Relaxed structures: P4/mmm NbRu(101) on Fm-3m ZrO2(111)

4 cells of NbRu(101) on 5 of ZrO2(111), with [010] along [1-21]; the film is strained by +2.4% and −1.5% in the plane and −0.4% along its normal. The learned potential PET-MAD placed the film on the substrate, for up to three pairs of terminations. DFT then relaxed up to 6 Å on each side of the interface, with the rest of the substrate held and the rest of the film rigid, and the same atoms of each slab alone.

The strained slab of P4/mmm NbRu(101) alone (24 Nb and 24 Ru atoms), relaxed in r2SCAN+rVV10:
48
Lattice="0 6.2226 0 -8.9815 -3.1113 0 0 0 25.6" pbc="T T F"
Nb -4.633 1.391 7.103
Nb -0.142 1.391 7.103
Nb -4.633 4.503 7.103
Nb -0.142 4.503 7.103
Ru -6.866 -0.171 7.365
Ru -2.376 -0.171 7.365
Ru -6.866 2.941 7.365
Ru -2.375 2.941 7.365
Nb -6.896 -1.726 9.403
Ru -4.648 -0.171 9.37
Nb -6.896 1.386 9.403
Nb -2.406 1.386 9.403
Ru -4.648 2.941 9.37
Ru -0.157 2.941 9.37
Nb -2.406 4.497 9.403
Ru -0.157 6.052 9.37
Ru -6.857 -0.171 11.518
Ru -2.366 -0.171 11.518
Ru -6.857 2.941 11.517
Ru -2.366 2.941 11.518
Nb -4.609 1.384 11.766
Nb -0.118 1.384 11.766
Nb -4.609 4.495 11.766
Nb -0.118 4.495 11.766
Nb -6.277 -1.728 13.915
Ru -8.523 -0.172 13.915
Ru -4.032 -0.172 13.915
Nb -6.277 1.384 13.915
Nb -1.787 1.384 13.915
Ru -8.523 2.939 13.915
Ru -4.032 2.939 13.915
Nb -1.787 4.495 13.915
Nb -8.483 -1.726 16.154
Ru -6.23 -0.17 16.215
Ru -1.739 -0.17 16.215
Nb -8.483 1.385 16.154
Nb -3.992 1.385 16.154
Ru -6.23 2.941 16.215
Ru -1.739 2.941 16.215
Nb -3.992 4.496 16.154
Ru -8.47 -0.17 18.219
Ru -3.98 -0.17 18.219
Ru -8.47 2.941 18.219
Ru -3.98 2.941 18.219
Nb -6.238 -1.726 18.441
Nb -6.238 1.386 18.441
Nb -1.747 1.386 18.441
Nb -1.747 4.497 18.441
